Relaxed structures from a DFT study of these cases:
- MoCl5 adsorbed on a full inhibitor layer of benzenethiol (bound by PhSH + NH2* → C6H5S* + NH3; 3.4 per nm²) on amorphous Si3N4 with 4.3 NH2 and 4.3 NH per nm²
- the reaction [C6H5S]* + MoCl5 → Cl* + [C6H5S]MoCl4 at a full inhibitor layer of benzenethiol (bound by PhSH + NH2* → C6H5S* + NH3; 3.4 per nm²) on amorphous Si3N4 with 4.3 NH2 and 4.3 NH per nm²
- the reaction N-H* + MoCl5 → N-MoCl4* + HCl at a full inhibitor layer of benzenethiol (bound by PhSH + NH2* → C6H5S* + NH3; 3.4 per nm²) on amorphous Si3N4 with 4.3 NH2 and 4.3 NH per nm²
- MoCl5 adsorbed on a full inhibitor layer of benzenethiol (bound by PhSH + NH2* → C6H5S* + NH3; 3.4 per nm²), less one molecule per cell, on amorphous Si3N4 with 4.3 NH2 and 4.3 NH per nm²
- the reaction N-H* + MoCl5 → N-MoCl4* + HCl at a full inhibitor layer of benzenethiol (bound by PhSH + NH2* → C6H5S* + NH3; 3.4 per nm²), less one molecule per cell, on amorphous Si3N4 with 4.3 NH2 and 4.3 NH per nm²
- the reaction [C6H5S]* + MoCl5 → Cl* + [C6H5S]MoCl4 at a full inhibitor layer of benzenethiol (bound by PhSH + NH2* → C6H5S* + NH3; 3.4 per nm²), less one molecule per cell, on amorphous Si3N4 with 4.3 NH2 and 4.3 NH per nm²

They can include metastable forms and reference structures, such as a clean host or a free molecule. Learned potentials proposed many of the starting structures, and made any amorphous part.

A slab (C24H40N42S4Si31), relaxed in r2SCAN+rVV10 with the first 39 atoms held:
141
Lattice="10.7284 0 0 0.5929 10.8538 0 0 0 27.5" pbc="T T F"
H 2.188 4.547 6
H 5.754 2.33 6.18
H 10.494 4.261 6.169
H 3.997 7.335 6.398
H 6.981 8.052 6.417
H 3.483 2.948 6.589
H 6.258 10.457 6.727
H 5.228 4.859 6.786
Si 1.007 4.577 6.898
H 1.956 8.568 7.009
H 10.335 1.802 7.178
N 3.734 6.919 7.282
Si 5.192 1.868 7.478
N 3.711 2.662 7.536
N 8.811 6.255 7.483
H 2.967 10.382 7.474
N 5.474 0.144 7.553
H 8.732 0.884 7.605
H 11.187 8.916 7.608
N 0.959 6.191 7.706
Si 7.428 7.49 7.714
N 8.138 0.096 7.828
Si 4.791 5.75 7.882
Si 2.231 7.385 7.867
N 10.335 8.554 8.019
N 1.193 3.546 8.275
Si 10.277 6.88 8.401
N 3.258 10.443 8.433
Si 10.619 2.415 8.501
N 6.178 6.616 8.522
Si 6.697 0.455 8.707
N 6.376 2.136 8.839
Si 2.889 3.427 8.774
Si 9.291 9.658 8.783
Si 8.696 4.95 8.914
N 7.897 8.588 8.904
N 9.094 3.269 8.985
N 3.942 4.813 9.137
N 2.371 7.853 9.543
N 0.543 1.132 9.541
Si 2.263 0.803 9.61
Si 3.485 9.262 9.629
Si 7.49 3.028 9.844
N 9.798 5.962 9.777
N 7.275 4.741 9.897
N 3.063 2.283 10.017
N 4.986 8.643 10.015
Si 6.646 8.921 10.044
Si 6.427 6.201 10.215
N 7.116 10.531 10.348
N 9.656 10.512 10.312
Si 3.93 5.096 10.827
N 3.418 10.564 10.794
Si 10.537 0.267 10.888
Si 1.97 7.075 11.11
N 7.048 7.587 11.097
N 5.011 6.295 11.233
N 2.316 5.347 11.314
Si 10.048 5.76 11.433
N 7.768 2.451 11.465
Si 8.44 10.332 11.511
Si 3.655 2.461 11.641
Si 4.698 7.951 11.62
N 0.972 9.696 11.626
N 4.645 3.81 11.659
N 11.105 7.077 11.712
N 10.542 4.125 11.775
N 3.041 7.997 12.146
N 4.759 1.26 12.151
N 10.505 1.384 12.226
Si 4.38 10.714 12.229
Si 9.445 2.78 12.258
Si 1.442 4.245 12.379
Si 10.653 8.577 12.433
N 8.967 8.855 12.373
N 8.758 6.028 12.522
Si 7.938 7.499 12.532
Si 6.455 1.729 12.566
N 2.228 2.711 12.633
H 4.953 4.14 12.571
N 5.28 9.292 12.583
N 7.415 0.372 12.91
Si 2.147 9.363 12.856
H 8.49 5.262 13.137
Si 1.267 1.367 13.249
N 2.961 10.834 13.295
H 5.481 9.158 13.57
N 9.055 3.271 13.839
H 7.986 10.679 13.757
N 0.881 8.774 13.874
H 9.81 3.731 14.342
S 1.06 5.155 14.323
H 3.881 5.98 14.341
S 5.889 2.817 14.386
S 6.747 7.424 14.358
H 8.617 2.607 14.458
H 1.006 8.043 14.56
H 9.623 6.696 14.766
S 0.487 1.512 15.246
C 3.654 5.462 15.268
C 2.387 4.919 15.473
H 6.5 0.238 15.607
C 6.924 2.343 15.748
C 9.189 7.047 15.692
C 7.858 7.454 15.74
H 3.346 1.693 15.945
C 7.05 1.008 16.136
H 5.6 5.759 16.092
C 1.584 0.481 16.193
H 7.499 4.371 16.169
C 4.614 5.349 16.264
C 2.924 0.806 16.404
C 7.576 3.337 16.484
H 0.597 9.939 16.589
C 2.085 4.29 16.683
H 1.098 3.868 16.828
H 10.994 6.732 16.793
C 9.959 7.057 16.848
C 1.634 10.192 16.78
C 7.302 7.859 16.959
H 6.266 8.177 16.995
C 7.859 0.667 17.213
C 4.305 10.836 17.198
H 4.75 0.246 17.37
C 4.321 4.717 17.466
H 8.561 10.478 17.485
C 8.361 2.992 17.576
C 2.431 9.374 17.572
C 3.051 4.192 17.675
C 3.767 9.693 17.783
C 8.517 1.657 17.934
H 2.007 8.481 18.018
H 8.871 3.772 18.129
C 9.411 7.453 18.062
C 8.077 7.847 18.111
H 5.084 4.629 18.231
H 4.383 9.057 18.408
H 2.812 3.69 18.605
H 9.155 1.387 18.767
H 10.013 7.45 18.962
H 7.634 8.157 19.051

A slab (C24Cl5H40MoN42S4Si31, net moment 1 μB), relaxed in r2SCAN+rVV10 with the first 39 atoms held:
147
Lattice="10.7284 0 0 0.5929 10.8538 0 0 0 30" pbc="T T F"
H 2.188 4.547 6
H 5.754 2.33 6.18
H 10.494 4.261 6.169
H 3.997 7.335 6.398
H 6.981 8.052 6.417
H 3.483 2.948 6.589
H 6.258 10.457 6.727
H 5.228 4.859 6.786
Si 1.007 4.577 6.898
H 1.956 8.568 7.009
H 10.335 1.802 7.178
N 3.734 6.919 7.282
Si 5.192 1.868 7.478
N 3.711 2.662 7.536
N 8.811 6.255 7.483
H 2.967 10.382 7.474
N 5.474 0.144 7.553
H 8.732 0.884 7.606
H 11.187 8.916 7.608
N 0.959 6.191 7.706
Si 7.428 7.49 7.714
N 8.138 0.096 7.828
Si 4.791 5.75 7.882
Si 2.231 7.385 7.867
N 10.335 8.554 8.019
N 1.193 3.546 8.275
Si 10.277 6.88 8.401
N 3.258 10.443 8.433
Si 10.619 2.415 8.501
N 6.178 6.616 8.522
Si 6.697 0.455 8.707
N 6.376 2.136 8.839
Si 2.889 3.427 8.774
Si 9.291 9.658 8.783
Si 8.696 4.95 8.914
N 7.897 8.588 8.904
N 9.094 3.269 8.985
N 3.942 4.813 9.137
N 2.371 7.853 9.543
N 0.545 1.132 9.543
Si 2.265 0.803 9.612
Si 3.485 9.262 9.633
Si 7.488 3.027 9.842
N 9.797 5.961 9.773
N 7.273 4.738 9.893
N 3.061 2.283 10.02
N 4.987 8.647 10.027
Si 6.647 8.921 10.042
Si 6.425 6.197 10.213
N 7.116 10.53 10.349
N 9.659 10.519 10.31
Si 3.932 5.094 10.83
N 3.423 10.568 10.8
Si 10.541 0.265 10.888
Si 1.974 7.073 11.109
N 7.05 7.584 11.086
N 5.014 6.294 11.234
N 2.321 5.347 11.325
Si 10.051 5.754 11.426
N 7.772 2.439 11.458
Si 8.443 10.337 11.509
Si 3.659 2.463 11.642
N 4.652 3.807 11.646
Si 4.707 7.947 11.631
N 0.973 9.695 11.629
N 11.105 7.076 11.695
N 10.546 4.118 11.761
N 3.045 7.997 12.147
N 4.759 1.264 12.175
N 10.512 1.38 12.231
Si 9.448 2.78 12.239
Si 4.386 10.709 12.24
Si 1.437 4.254 12.394
Si 10.652 8.57 12.425
N 8.967 8.853 12.355
N 8.748 6.013 12.498
Si 7.955 7.491 12.501
Si 6.468 1.731 12.582
N 2.235 2.718 12.648
H 4.979 4.108 12.562
N 5.287 9.285 12.604
N 7.429 0.372 12.918
Si 2.144 9.356 12.86
Si 1.276 1.369 13.241
H 8.547 5.282 13.176
N 2.963 10.828 13.307
H 5.454 9.143 13.594
N 9.015 3.265 13.804
H 7.939 10.66 13.751
N 0.878 8.752 13.87
H 9.758 3.702 14.342
S 0.978 5.183 14.309
H 3.722 6.22 14.322
Cl 6.958 7.454 14.33
H 8.565 2.585 14.398
S 5.783 2.703 14.42
H 1.001 7.994 14.53
S 0.396 1.507 15.197
C 3.554 5.651 15.232
H 3.425 1.321 15.304
C 2.327 5.023 15.444
H 7.216 4.939 15.531
C 6.956 2.823 15.751
C 7.463 4.069 16.123
H 5.481 6.063 16.059
H 6.927 0.713 16.189
C 4.539 5.557 16.205
C 2.982 1.161 16.277
C 1.598 1.184 16.446
H 0.557 9.516 16.43
C 7.318 1.685 16.471
C 2.081 4.348 16.638
H 1.11 3.898 16.803
H 2.953 9.153 16.935
C 8.319 4.177 17.208
C 0.857 8.765 17.152
H 4.875 0.981 17.255
C 3.8 0.974 17.383
C 4.318 4.831 17.372
S 8.944 8.337 17.379
C 2.2 8.549 17.43
Cl 5.878 8.738 17.401
H 8.713 5.15 17.479
C 8.183 1.801 17.554
C 3.082 4.242 17.592
C 1.053 1.021 17.726
H 10.707 1.035 17.848
C 10.62 8.006 17.818
C 8.68 3.042 17.928
H 8.456 0.912 18.108
H 5.109 4.74 18.106
C 2.573 7.59 18.361
H 2.893 3.685 18.503
H 3.622 7.433 18.578
C 3.258 0.814 18.655
C 10.991 7.008 18.723
C 1.879 0.836 18.822
H 9.354 3.126 18.773
C 1.605 6.816 18.997
Mo 7.494 8.53 19.09
H 10.236 6.411 19.218
H 3.909 0.681 19.509
H 1.903 6.053 19.706
Cl 6.674 6.518 19.702
Cl 6.998 10.65 19.737
H 1.443 0.699 19.804
Cl 9.093 8.482 20.753

A slab (C18ClH35N42S3Si31), relaxed in r2SCAN+rVV10 with the first 39 atoms held:
130
Lattice="10.7284 0 0 0.5929 10.8538 0 0 0 30" pbc="T T F"
H 2.188 4.547 6
H 5.754 2.33 6.18
H 10.494 4.261 6.169
H 3.997 7.335 6.398
H 6.981 8.052 6.417
H 3.483 2.948 6.589
H 6.258 10.457 6.727
H 5.228 4.859 6.786
Si 1.007 4.577 6.898
H 1.956 8.568 7.009
H 10.335 1.802 7.178
N 3.734 6.919 7.282
Si 5.192 1.868 7.478
N 3.711 2.662 7.536
N 8.811 6.255 7.483
H 2.967 10.382 7.474
N 5.474 0.144 7.553
H 8.732 0.884 7.606
H 11.187 8.916 7.608
N 0.959 6.191 7.706
Si 7.428 7.49 7.714
N 8.138 0.096 7.828
Si 4.791 5.75 7.882
Si 2.231 7.385 7.867
N 10.335 8.554 8.019
N 1.193 3.546 8.275
Si 10.277 6.88 8.401
N 3.258 10.443 8.433
Si 10.619 2.415 8.501
N 6.178 6.616 8.522
Si 6.697 0.455 8.707
N 6.376 2.136 8.839
Si 2.889 3.427 8.774
Si 9.291 9.658 8.783
Si 8.696 4.95 8.914
N 7.897 8.588 8.904
N 9.094 3.269 8.985
N 3.942 4.813 9.137
N 2.371 7.853 9.543
N 0.545 1.135 9.542
Si 2.264 0.803 9.611
Si 3.482 9.262 9.633
Si 7.493 3.029 9.841
N 9.794 5.962 9.778
N 7.272 4.74 9.89
N 3.063 2.284 10.021
N 4.985 8.647 10.026
Si 6.645 8.923 10.04
Si 6.424 6.198 10.215
N 7.111 10.534 10.344
N 9.655 10.529 10.306
Si 3.928 5.089 10.829
N 3.413 10.563 10.797
Si 10.537 0.273 10.888
Si 1.969 7.071 11.109
N 7.04 7.589 11.095
N 5.011 6.288 11.234
N 2.315 5.343 11.318
Si 10.043 5.757 11.435
N 7.769 2.46 11.462
Si 8.437 10.351 11.503
Si 4.703 7.944 11.627
N 0.972 9.695 11.616
Si 3.643 2.455 11.652
N 4.638 3.805 11.675
N 11.102 7.076 11.703
N 10.538 4.128 11.792
N 3.04 7.993 12.146
N 4.749 1.25 12.158
N 10.501 1.383 12.23
Si 4.375 10.703 12.234
Si 9.442 2.782 12.277
N 8.966 8.87 12.348
Si 1.438 4.251 12.397
Si 10.649 8.578 12.418
Si 6.446 1.747 12.549
N 8.738 6.026 12.509
Si 7.954 7.51 12.507
N 2.219 2.711 12.644
H 4.877 4.153 12.601
N 5.277 9.279 12.608
N 7.407 0.388 12.901
Si 2.138 9.357 12.854
H 8.553 5.31 13.207
Si 1.261 1.362 13.26
N 2.954 10.826 13.299
H 5.407 9.127 13.602
H 7.984 10.7 13.752
N 9.083 3.265 13.868
N 0.867 8.766 13.863
S 5.988 2.936 14.329
S 1.085 5.178 14.34
H 3.848 6.161 14.296
H 9.854 3.72 14.351
Cl 6.997 7.51 14.368
H 8.642 2.613 14.5
H 0.985 8.027 14.543
C 3.699 5.575 15.198
H 5.942 0.155 15.264
S 0.491 1.509 15.266
C 2.475 4.947 15.423
C 6.764 2.099 15.684
C 6.596 0.731 15.91
H 5.665 5.937 15.961
H 3.341 1.404 16.052
C 4.71 5.463 16.146
C 1.471 0.347 16.19
C 2.829 0.531 16.444
H 7.659 3.911 16.404
H 11.077 9.958 16.491
C 7.53 2.85 16.581
C 2.268 4.226 16.601
C 1.402 10.087 16.706
H 1.314 3.742 16.765
C 7.238 0.114 16.976
H 7.71 9.9 17.122
C 4.112 10.437 17.191
C 4.509 4.74 17.316
C 2.101 9.142 17.447
H 5.165 10.586 17.395
C 3.284 4.125 17.542
C 8.139 2.231 17.665
C 3.461 9.31 17.683
H 1.586 8.267 17.828
C 8.014 0.86 17.855
H 5.305 4.656 18.046
H 4.009 8.567 18.25
H 8.735 2.823 18.35
H 3.116 3.557 18.451
H 8.514 0.377 18.686

A slab (C18Cl5H37MoN43S3Si31, net moment 1 μB), relaxed in r2SCAN+rVV10 with the first 39 atoms held:
138
Lattice="10.7284 0 0 0.5929 10.8538 0 0 0 27.5" pbc="T T F"
H 2.188 4.547 6
H 5.754 2.33 6.18
H 10.494 4.261 6.169
H 3.997 7.335 6.398
H 6.981 8.052 6.417
H 3.483 2.948 6.589
H 6.258 10.457 6.727
H 5.228 4.859 6.786
Si 1.007 4.577 6.898
H 1.956 8.568 7.009
H 10.335 1.802 7.178
N 3.734 6.919 7.282
Si 5.192 1.868 7.478
N 3.711 2.662 7.536
N 8.811 6.255 7.483
H 2.967 10.382 7.474
N 5.474 0.144 7.553
H 8.732 0.884 7.605
H 11.187 8.916 7.608
N 0.959 6.191 7.706
Si 7.428 7.49 7.714
N 8.138 0.096 7.828
Si 4.791 5.75 7.882
Si 2.231 7.385 7.867
N 10.335 8.554 8.019
N 1.193 3.546 8.275
Si 10.277 6.88 8.401
N 3.258 10.443 8.433
Si 10.619 2.415 8.501
N 6.178 6.616 8.522
Si 6.697 0.455 8.707
N 6.376 2.136 8.839
Si 2.889 3.427 8.774
Si 9.291 9.658 8.783
Si 8.696 4.95 8.914
N 7.897 8.588 8.904
N 9.094 3.269 8.985
N 3.942 4.813 9.137
N 2.371 7.853 9.543
Si 2.259 0.8 9.611
N 0.54 1.146 9.565
Si 3.48 9.26 9.63
Si 7.499 3.029 9.848
N 9.807 5.943 9.774
N 7.274 4.741 9.894
N 3.069 2.274 10.008
N 4.982 8.648 10.016
Si 6.642 8.924 10.036
Si 6.423 6.2 10.213
N 7.107 10.534 10.341
N 9.645 10.543 10.32
Si 3.928 5.091 10.826
N 3.411 10.56 10.795
Si 10.534 0.274 10.907
Si 1.969 7.073 11.103
N 7.032 7.594 11.088
N 5.006 6.29 11.224
N 2.316 5.345 11.324
Si 10.044 5.748 11.436
N 7.781 2.472 11.483
Si 8.422 10.353 11.516
Si 3.655 2.458 11.628
N 4.653 3.802 11.646
Si 4.71 7.943 11.62
N 0.971 9.688 11.606
N 11.096 7.077 11.672
N 10.526 4.115 11.833
N 3.044 7.997 12.136
N 4.743 1.252 12.167
Si 4.374 10.7 12.225
N 10.516 1.354 12.295
Si 9.457 2.763 12.334
N 8.954 8.867 12.349
Si 1.446 4.26 12.411
Si 10.636 8.569 12.392
Si 6.434 1.765 12.545
N 8.748 6.042 12.505
Si 7.917 7.512 12.526
N 2.241 2.721 12.621
H 4.875 4.116 12.589
N 5.281 9.283 12.595
Si 2.136 9.35 12.846
N 7.374 0.393 12.915
H 8.454 5.32 13.146
Si 1.306 1.379 13.257
N 2.951 10.825 13.299
H 5.478 9.168 13.586
H 7.833 10.678 13.741
N 0.864 8.732 13.831
N 9.191 3.073 13.993
S 6.05 3.004 14.307
S 0.972 5.169 14.32
H 3.52 6.697 14.329
S 6.739 7.388 14.322
H 9.365 3.986 14.391
H 8.451 2.605 14.495
H 0.973 8.007 14.526
H 4.361 0.61 14.793
H 10.812 2.358 14.916
N 0.949 1.791 14.955
H 9.323 8.429 15.138
H 1.681 2.441 15.245
C 3.372 6.224 15.294
C 5.142 0.66 15.541
C 2.293 5.363 15.494
C 7.92 6.856 15.545
C 6.037 1.729 15.562
Cl 10.117 10.834 15.633
C 9.092 7.576 15.76
H 6.684 5.22 16.197
H 5.031 7.204 16.22
Cl 2.406 9.546 16.333
C 7.599 5.775 16.365
C 4.218 6.505 16.36
H 5.114 9.702 16.492
C 5.812 10.53 16.523
C 6.951 1.843 16.609
H 7.634 2.683 16.645
C 2.086 4.786 16.746
C 9.953 7.21 16.787
Mo 0.574 0.576 16.895
H 1.226 4.149 16.909
H 10.866 7.775 16.947
C 8.453 5.436 17.409
Cl 2.537 1.558 17.549
C 6.998 0.872 17.605
Cl 10.168 2.517 17.618
C 4.018 5.928 17.608
C 9.631 6.143 17.618
C 6.741 10.63 17.552
C 2.953 5.059 17.796
H 8.194 4.612 18.062
H 6.793 9.862 18.315
H 7.725 0.97 18.402
H 10.296 5.864 18.426
H 4.685 6.166 18.427
H 2.78 4.596 18.76
Cl 11.248 10.38 18.815

A slab (C18H37N43S3Si31), relaxed in r2SCAN+rVV10 with the first 39 atoms held:
132
Lattice="10.7284 0 0 0.5929 10.8538 0 0 0 25" pbc="T T F"
H 2.188 4.547 6
H 5.754 2.33 6.18
H 10.494 4.261 6.169
H 3.997 7.335 6.398
H 6.981 8.052 6.418
H 3.483 2.948 6.589
H 6.258 10.457 6.727
H 5.228 4.859 6.786
Si 1.007 4.577 6.898
H 1.956 8.568 7.009
H 10.335 1.802 7.179
N 3.734 6.919 7.282
Si 5.192 1.868 7.478
N 3.711 2.662 7.536
N 8.811 6.255 7.483
H 2.967 10.382 7.474
N 5.474 0.144 7.553
H 8.732 0.884 7.606
H 11.187 8.916 7.608
N 0.959 6.191 7.706
Si 7.428 7.49 7.714
N 8.138 0.096 7.828
Si 4.791 5.75 7.882
Si 2.231 7.385 7.867
N 10.335 8.554 8.019
N 1.193 3.546 8.275
Si 10.277 6.88 8.401
N 3.258 10.443 8.433
Si 10.619 2.415 8.501
N 6.178 6.616 8.522
Si 6.697 0.455 8.707
N 6.376 2.136 8.839
Si 2.889 3.427 8.774
Si 9.291 9.658 8.783
Si 8.696 4.95 8.914
N 7.897 8.588 8.904
N 9.094 3.269 8.985
N 3.942 4.813 9.137
N 2.371 7.853 9.543
N 0.544 1.137 9.542
Si 2.261 0.8 9.611
Si 3.481 9.261 9.632
Si 7.491 3.032 9.844
N 9.798 5.959 9.779
N 7.272 4.742 9.891
N 3.068 2.275 10.012
N 4.982 8.644 10.027
Si 6.641 8.921 10.038
Si 6.425 6.201 10.216
N 7.104 10.533 10.34
N 9.643 10.54 10.305
Si 3.93 5.087 10.828
N 3.414 10.562 10.799
Si 10.523 0.288 10.887
Si 1.971 7.067 11.104
N 7.039 7.592 11.093
N 5.01 6.286 11.232
N 2.313 5.34 11.308
Si 10.046 5.764 11.438
N 7.755 2.479 11.485
Si 8.429 10.344 11.504
Si 3.634 2.451 11.643
Si 4.703 7.938 11.629
N 0.964 9.708 11.609
N 4.632 3.797 11.665
N 11.107 7.082 11.7
N 10.535 4.13 11.802
N 3.038 7.993 12.141
N 4.735 1.252 12.183
N 10.479 1.39 12.23
Si 4.369 10.697 12.241
Si 9.432 2.792 12.301
N 8.968 8.867 12.338
Si 1.441 4.244 12.385
Si 10.645 8.584 12.405
Si 6.431 1.741 12.53
N 8.744 6.04 12.509
Si 7.931 7.516 12.527
N 2.21 2.699 12.625
H 4.869 4.108 12.605
N 5.276 9.274 12.61
Si 2.136 9.359 12.833
N 7.372 0.373 12.898
H 8.577 5.33 13.213
Si 1.245 1.362 13.255
N 2.948 10.817 13.305
H 5.441 9.167 13.607
H 7.827 10.65 13.718
N 9.109 3.238 13.91
N 0.871 8.769 13.862
S 1.119 5.162 14.329
S 6.066 2.88 14.378
H 8.246 3.062 14.407
H 9.745 3.864 14.389
S 6.845 7.509 14.397
H 0.99 7.969 14.473
H 3.323 6.959 14.805
N 0.764 1.508 14.89
H 3.675 1.384 15.018
H 10.571 1.9 15.038
C 2.573 5.019 15.348
H 0.867 0.643 15.402
C 5.783 1.45 15.407
H 9.262 8.783 15.389
C 4.502 0.921 15.538
C 3.446 6.102 15.458
C 8.132 6.955 15.498
H 7.22 5.035 15.796
C 9.19 7.799 15.836
H 7.847 1.282 15.99
C 6.849 0.871 16.099
H 2.064 3.062 16.054
C 8.044 5.684 16.067
C 2.742 3.9 16.164
C 4.885 10.656 16.337
C 4.465 6.071 16.404
H 3.887 10.24 16.413
H 5.135 6.917 16.492
C 10.164 7.359 16.725
C 7.222 10.618 16.91
C 9.017 5.26 16.964
H 10.995 8.011 16.969
C 5.945 10.077 17.024
C 3.775 3.874 17.093
C 4.63 4.962 17.225
C 10.081 6.093 17.293
H 8.947 4.269 17.397
H 8.051 10.169 17.443
H 5.781 9.206 17.647
H 3.908 2.998 17.718
H 5.428 4.946 17.959
H 10.851 5.751 17.974

A slab (C18Cl4H36MoN43S3Si31, net moment 1 μB), relaxed in r2SCAN+rVV10 with the first 39 atoms held:
136
Lattice="10.7284 0 0 0.5929 10.8538 0 0 0 27.5" pbc="T T F"
H 2.188 4.547 6
H 5.754 2.33 6.18
H 10.494 4.261 6.169
H 3.997 7.335 6.398
H 6.981 8.052 6.417
H 3.483 2.948 6.589
H 6.258 10.457 6.727
H 5.228 4.859 6.786
Si 1.007 4.577 6.898
H 1.956 8.568 7.009
H 10.335 1.802 7.178
N 3.734 6.919 7.282
Si 5.192 1.868 7.478
N 3.711 2.662 7.536
N 8.811 6.255 7.483
H 2.967 10.382 7.474
N 5.474 0.144 7.553
H 8.732 0.884 7.605
H 11.187 8.916 7.608
N 0.959 6.191 7.706
Si 7.428 7.49 7.714
N 8.138 0.096 7.828
Si 4.791 5.75 7.882
Si 2.231 7.385 7.867
N 10.335 8.554 8.019
N 1.193 3.546 8.275
Si 10.277 6.88 8.401
N 3.258 10.443 8.433
Si 10.619 2.415 8.501
N 6.178 6.616 8.522
Si 6.697 0.455 8.707
N 6.376 2.136 8.839
Si 2.889 3.427 8.774
Si 9.291 9.658 8.783
Si 8.696 4.95 8.914
N 7.897 8.588 8.904
N 9.094 3.269 8.985
N 3.942 4.813 9.137
N 2.371 7.853 9.543
Si 2.264 0.799 9.607
N 0.544 1.142 9.556
Si 3.49 9.257 9.627
Si 7.495 3.037 9.834
N 9.795 5.951 9.786
N 7.269 4.74 9.884
N 3.067 2.273 10.005
N 4.991 8.64 10.018
Si 6.651 8.916 10.048
Si 6.422 6.199 10.216
N 7.108 10.534 10.346
N 9.642 10.55 10.317
Si 3.919 5.1 10.826
N 3.43 10.563 10.786
Si 10.541 0.258 10.891
Si 1.962 7.084 11.111
N 7.065 7.573 11.083
N 5.004 6.295 11.225
N 2.306 5.349 11.337
N 7.795 2.5 11.481
Si 10.026 5.771 11.45
Si 8.424 10.354 11.524
Si 3.654 2.465 11.623
N 4.648 3.808 11.627
Si 4.7 7.944 11.627
N 0.982 9.677 11.579
N 11.093 7.083 11.696
N 10.496 4.119 11.849
N 3.041 8.006 12.136
N 4.751 1.267 12.171
Si 9.462 2.734 12.228
Si 4.394 10.701 12.213
N 10.528 1.361 12.267
Si 1.437 4.259 12.424
Si 10.636 8.588 12.412
N 8.953 8.881 12.355
Si 6.429 1.774 12.547
N 8.719 6.03 12.534
Si 7.91 7.524 12.548
N 2.24 2.724 12.616
H 4.883 4.114 12.571
N 5.3 9.285 12.579
Si 2.14 9.371 12.841
N 7.381 0.415 12.91
Si 1.329 1.38 13.258
N 2.978 10.826 13.277
H 8.878 5.626 13.451
H 5.504 9.187 13.572
N 0.861 8.814 13.83
H 7.947 10.753 13.782
N 9.125 2.905 14.031
S 6.094 3.126 14.229
H 8.217 3.356 14.256
S 0.89 5.082 14.334
H 3.194 6.905 14.318
S 6.73 7.473 14.343
H 9.072 1.975 14.485
H 9.887 3.415 14.507
H 4.203 0.891 14.708
H 0.919 8.283 14.685
N 0.907 1.593 14.908
H 9.39 8.33 15.187
C 3.155 6.391 15.271
C 4.885 0.972 15.542
C 2.218 5.381 15.484
C 5.848 1.978 15.583
C 7.859 6.871 15.581
C 9.085 7.494 15.802
Cl 9.078 0.043 15.873
H 4.715 7.556 16.159
H 6.453 5.393 16.269
C 4.008 6.749 16.307
C 7.417 5.857 16.433
Mo 0.454 0.99 16.457
C 4.758 0.107 16.62
H 4.583 10.196 16.595
C 6.634 2.156 16.715
H 7.385 2.933 16.741
C 2.157 4.72 16.706
Cl 1.861 9.66 16.73
H 1.416 3.953 16.872
C 9.883 7.084 16.862
H 10.834 7.577 17.032
Cl 9.929 2.731 17.405
C 8.207 5.488 17.515
C 3.948 6.098 17.534
C 5.558 0.265 17.746
C 3.031 5.073 17.726
C 9.444 6.088 17.724
C 6.478 1.301 17.799
Cl 2.103 1.579 17.999
H 7.855 4.722 18.194
H 4.613 6.395 18.336
H 10.062 5.779 18.557
H 6.034 10.449 18.589
H 7.111 1.435 18.668
H 2.978 4.543 18.669
